Relaxed surfaces of OBaLi (P4/nmm)

Miller indices refer to the conventional cell with roughly a = 3.9 Å, c = 16.6 Å. A slab's termination, or an adsorbate's site, needn't be the most stable one. Unless it was free, the lattice is the bulk crystal's, which may come from another functional.

A (001) slab (4 Ba, 4 Li and 4 O atoms), relaxed in r2SCAN:
12
Lattice="3.9199 0 0 0 3.9199 0 0 0 29.9082" pbc="T T F"
Ba 2.94 2.94 7.929
O 0.98 0.98 8.148
O 2.94 2.94 10.579
Ba 0.98 0.98 10.661
Li 2.94 2.94 12.476
Li 0.98 0.98 14.422
Li 2.94 2.94 15.486
Li 0.98 0.98 17.432
Ba 2.94 2.94 19.247
O 0.98 0.98 19.33
O 2.94 2.94 21.76
Ba 0.98 0.98 21.98

A (111) slab (16 Ba, 16 Li and 16 O atoms), relaxed in r2SCAN with the first 18 atoms held:
48
Lattice="5.5436 0 0 2.7718 17.0958 0 0 0 26.4308" pbc="T T F"
O 2.772 11.466 11.423
Ba 5.544 11.463 11.422
O 5.544 14.12 11.859
Ba 2.772 14.16 11.865
O 2.772 16.926 12.32
Ba 5.544 16.885 12.313
O 2.772 2.484 12.756
Ba 5.544 2.487 12.756
Li 2.772 4.339 13.061
Li 5.544 6.224 13.37
Li 2.772 7.276 13.543
Li 5.544 9.161 13.853
Ba 2.772 11.014 14.157
O 5.544 11.017 14.158
O 2.772 13.67 14.594
Ba 5.544 13.711 14.6
Ba 2.772 16.436 15.048
O 5.544 16.476 15.055
Li 5.544 7.001 8.24
Li 5.544 10.211 8.376
Li 2.772 8.083 8.52
Ba 2.772 12.019 8.727
O 5.544 11.997 8.866
Ba 5.544 14.623 9.153
O 2.772 14.524 9.29
Ba 5.544 0.208 9.594
O 2.772 0.233 9.745
Ba 2.772 2.823 9.981
Li 5.544 4.588 10.149
O 5.544 2.733 10.216
Li 2.772 6.522 10.844
Li 5.544 7.722 10.888
Li 2.772 9.609 11.135
Ba 2.772 2.015 15.453
O 5.544 1.972 15.73
Li 5.544 3.836 15.907
Li 2.772 5.785 15.991
Li 5.544 6.77 16.211
Li 2.772 8.897 16.694
O 2.772 10.74 16.764
Ba 5.544 10.709 16.9
O 5.544 13.286 17.16
Ba 2.772 13.299 17.344
O 2.772 16.056 17.62
Ba 5.544 15.981 17.764
O 2.772 1.57 18.067
Ba 5.544 1.444 18.245
Li 2.772 3.378 18.356

A (210) slab (24 Ba, 24 Li and 24 O atoms), relaxed in r2SCAN with the first 24 atoms held:
72
Lattice="8.7652 0 0 0 16.8696 0 0 0 25.4417" pbc="T T F"
Ba 3.068 1.381 11.406
O 3.068 4.111 11.406
Li 3.068 5.992 11.406
Li 3.068 8.968 11.406
Ba 3.068 12.756 11.406
O 3.068 15.448 11.406
O 5.697 1.422 12.283
Ba 5.697 4.114 12.283
Li 5.697 7.902 12.283
Li 5.697 10.878 12.283
O 5.697 12.758 12.283
Ba 5.697 15.489 12.283
Ba 8.327 1.381 13.159
O 8.327 4.111 13.159
Li 8.327 5.992 13.159
Li 8.327 8.968 13.159
Ba 8.327 12.756 13.159
O 8.327 15.448 13.159
O 2.191 1.422 14.036
Ba 2.191 4.114 14.036
Li 2.191 7.902 14.036
Li 2.191 10.878 14.036
O 2.191 12.758 14.036
Ba 2.191 15.489 14.036
Li 0.95 5.366 7.513
Ba 1.544 1.305 7.841
Ba 1.524 13.049 7.796
Li 8.29 8.549 7.88
O 1.577 3.823 8.119
O 1.661 15.473 8.173
Li 3.973 11.052 8.65
Li 2.585 8.207 8.726
Ba 3.969 4.098 8.758
Ba 4.096 15.535 8.762
O 3.906 1.442 8.927
O 3.85 12.858 8.884
Li 6.69 5.791 9.519
Ba 6.527 1.397 9.675
Li 5.782 8.751 9.674
Ba 6.539 12.815 9.68
O 6.478 3.991 9.897
O 6.509 15.4 9.927
O 0.434 12.763 10.114
O 0.423 1.382 10.216
Li 0.469 10.889 10.161
Ba 0.442 4.042 10.419
Ba 0.431 15.519 10.428
Li 0.133 7.893 10.608
Li 5.126 8.977 14.834
Ba 4.828 1.351 15.013
Ba 4.817 12.828 15.023
O 4.836 15.488 15.225
O 4.825 4.107 15.328
Li 4.79 5.981 15.28
O 7.515 1.47 15.515
O 7.546 12.879 15.545
Ba 7.486 4.055 15.762
Li 8.242 8.118 15.768
Ba 7.497 15.473 15.767
Li 7.334 11.078 15.922
O 1.353 15.427 16.514
O 1.409 4.011 16.558
Ba 1.163 1.334 16.68
Li 2.674 8.663 16.716
Ba 1.29 12.771 16.684
Li 1.286 5.818 16.792
O 3.598 1.397 17.269
O 3.682 13.047 17.322
Ba 3.735 3.821 17.646
Li 5.734 8.321 17.561
Ba 3.715 15.565 17.6
Li 4.309 11.503 17.929
